Relaxed structures: Im-3m Ta(110) on I-4 BAsO4(100)

4 cells of Ta(110) on 1 of BAsO4(100), with [1-10] along [010]; the film is strained by +3.3% and −4.5% in the plane and +0.5% along its normal. The learned potential PET-MAD placed the film on the substrate, for up to three pairs of terminations. DFT then relaxed up to 6 Å on each side of the interface, with the rest of the substrate held and the rest of the film rigid, and the same atoms of each slab alone.

The interface (As9B9O36Ta20), relaxed in r2SCAN+rVV10:
74
Lattice="4.4472 0 0 0 6.8046 0 0 0 44.8" pbc="T T F"
O 2.957 4.058 6.977
O 0.923 5.933 7.669
As 2.28 4.945 8.116
B 0.138 6.535 8.612
O 3.295 6.198 8.861
O 0.7 0.785 9.321
O 1.547 4.258 9.516
O 3.2 2.603 9.798
As 4.418 1.728 10.549
B 2.213 3.441 10.5
O 1.208 2.638 11.232
O 2.947 4.206 11.524
O 3.715 0.8 11.766
O 0.993 6.006 12.032
B 0 0 12.758
As 2.224 5.103 12.758
O 3.455 6.006 13.492
O 0.734 0.798 13.751
O 1.49 4.2 13.99
O 3.216 2.604 14.248
As 0 1.701 14.982
B 2.224 3.402 14.982
O 1.232 2.604 15.716
O 2.957 4.2 15.974
O 3.714 0.798 16.214
O 0.992 6.006 16.472
B 0 0 17.206
As 2.224 5.103 17.206
O 3.455 6.006 17.939
O 0.734 0.798 18.198
O 1.49 4.2 18.437
O 3.216 2.604 18.696
As 0 1.701 19.429
B 2.224 3.402 19.429
O 1.232 2.604 20.163
O 2.957 4.2 20.421
O 3.714 0.798 20.661
O 0.992 6.006 20.919
B 4.442 6.795 21.64
As 2.221 5.103 21.653
O 3.451 6.008 22.372
O 0.73 0.8 22.626
O 1.5 4.229 22.898
O 3.236 2.667 23.145
As 0.023 1.757 23.809
B 2.241 3.465 23.931
O 1.255 2.583 24.582
O 2.886 4.215 24.957
O 3.807 0.867 25.116
O 1.06 6.008 25.383
B 0.132 0.015 25.887
As 1.985 4.748 26.398
O 4.331 0.075 27.266
O 2.04 1.663 27.412
Ta 1.438 3.343 28.474
Ta 3.634 5.143 28.458
Ta 1.487 0.079 28.645
Ta 3.683 1.729 28.625
Ta 1.454 1.724 30.928
Ta 3.677 3.434 30.894
Ta 1.456 5.098 30.892
Ta 3.683 6.79 30.883
Ta 1.423 0.003 33.24
Ta 3.646 1.704 33.24
Ta 1.423 3.405 33.24
Ta 3.646 5.106 33.24
Ta 3.649 0.003 35.608
Ta 1.425 1.704 35.608
Ta 3.649 3.405 35.608
Ta 1.425 5.106 35.608
Ta 1.43 0.003 37.818
Ta 3.654 1.705 37.818
Ta 1.43 3.406 37.818
Ta 3.654 5.107 37.818

The strained slab of Im-3m Ta(110) alone (Ta20), relaxed in r2SCAN+rVV10:
20
Lattice="4.4472 0 0 0 6.8046 0 0 0 22.4" pbc="T T F"
Ta 1.415 0.042 6.622
Ta 3.639 1.743 6.622
Ta 1.415 3.444 6.622
Ta 3.639 5.145 6.622
Ta 3.639 0.042 8.867
Ta 1.416 1.743 8.867
Ta 3.639 3.444 8.867
Ta 1.416 5.145 8.867
Ta 1.415 0.041 11.2
Ta 3.639 1.743 11.2
Ta 1.415 3.444 11.2
Ta 3.639 5.145 11.2
Ta 3.641 0.041 13.568
Ta 1.418 1.742 13.568
Ta 3.641 3.444 13.568
Ta 1.418 5.145 13.568
Ta 1.423 0.042 15.778
Ta 3.646 1.743 15.778
Ta 1.423 3.444 15.778
Ta 3.646 5.146 15.778
